Relaxed crystal structures

NaLaTiO4 (Cmc21), relaxed in HSE06:
{"group": "Cmc2_1", "cell": {"a": 5.46, "b": 12.162, "c": 5.469}, "sites": [["Ti", "4a", 0, 0.2415, 0], ["La", "4a", 0, 0.3945, 0.4923], ["Na", "4a", 0, 0.0996, 0.512], ["O", "8b", 0.2503, 0.737, 0.2595], ["O", "4a", 0, 0.4193, 0.0563], ["O", "4a", 0, 0.0931, 0.9702]]}

La2CdO4 (C2/m), relaxed in HSE06:
{"group": "C2/m", "cell": {"a": 14.309, "b": 3.822, "c": 10.529, "beta": 121.68}, "sites": [["La", "4i", 0.1126, 0, 0.4545], ["La", "4i", 0.3434, 0, 0.1875], ["Cd", "4i", 0.3501, 0, 0.7902], ["O", "4i", 0.0813, 0, 0.6535], ["O", "4i", 0.2547, 0, 0.3668], ["O", "4i", 0.2942, 0, 0.9346], ["O", "4i", 0.4565, 0, 0.7123]]}

La2CdO4 (Fd-3m), relaxed in HSE06:
{"group": "Fd-3m", "origin": 2, "cell": {"a": 10.047}, "sites": [["Cd", "8a", 0.125, 0.125, 0.125], ["La", "16d", 0.5, 0.5, 0.5], ["O", "32e", 0.2588, 0.2588, 0.2588]]}

BaSrLa4O8 (Pmc21), relaxed in HSE06:
{"group": "Pmc2_1", "cell": {"a": 3.66, "b": 12.548, "c": 10.585}, "sites": [["Ba", "2a", 0, 0.1045, 0], ["Sr", "2b", 0.5, 0.3904, 0.5038], ["La", "2a", 0, 0.1444, 0.3355], ["La", "2a", 0, 0.3657, 0.8184], ["La", "2b", 0.5, 0.1332, 0.6739], ["La", "2b", 0.5, 0.3677, 0.1631], ["O", "2a", 0, 0.0288, 0.7357], ["O", "2a", 0, 0.2641, 0.6095], ["O", "2a", 0, 0.3388, 0.321], ["O", "2a", 0, 0.4345, 0.0282], ["O", "2b", 0.5, 0.0701, 0.4615], ["O", "2b", 0.5, 0.1783, 0.1825], ["O", "2b", 0.5, 0.2334, 0.8739], ["O", "2b", 0.5, 0.4538, 0.7331]]}

CaLaAlO4 (Cmcm), relaxed in HSE06:
{"group": "Cmcm", "cell": {"a": 5.242, "b": 12.212, "c": 5.253}, "sites": [["Al", "4c", 0, 0.2471, 0.25], ["La", "4c", 0, 0.6092, 0.25], ["Ca", "4c", 0, 0.893, 0.25], ["O", "8d", 0.25, 0.25, 0], ["O", "4c", 0, 0.4145, 0.25], ["O", "4c", 0, 0.0855, 0.25]]}
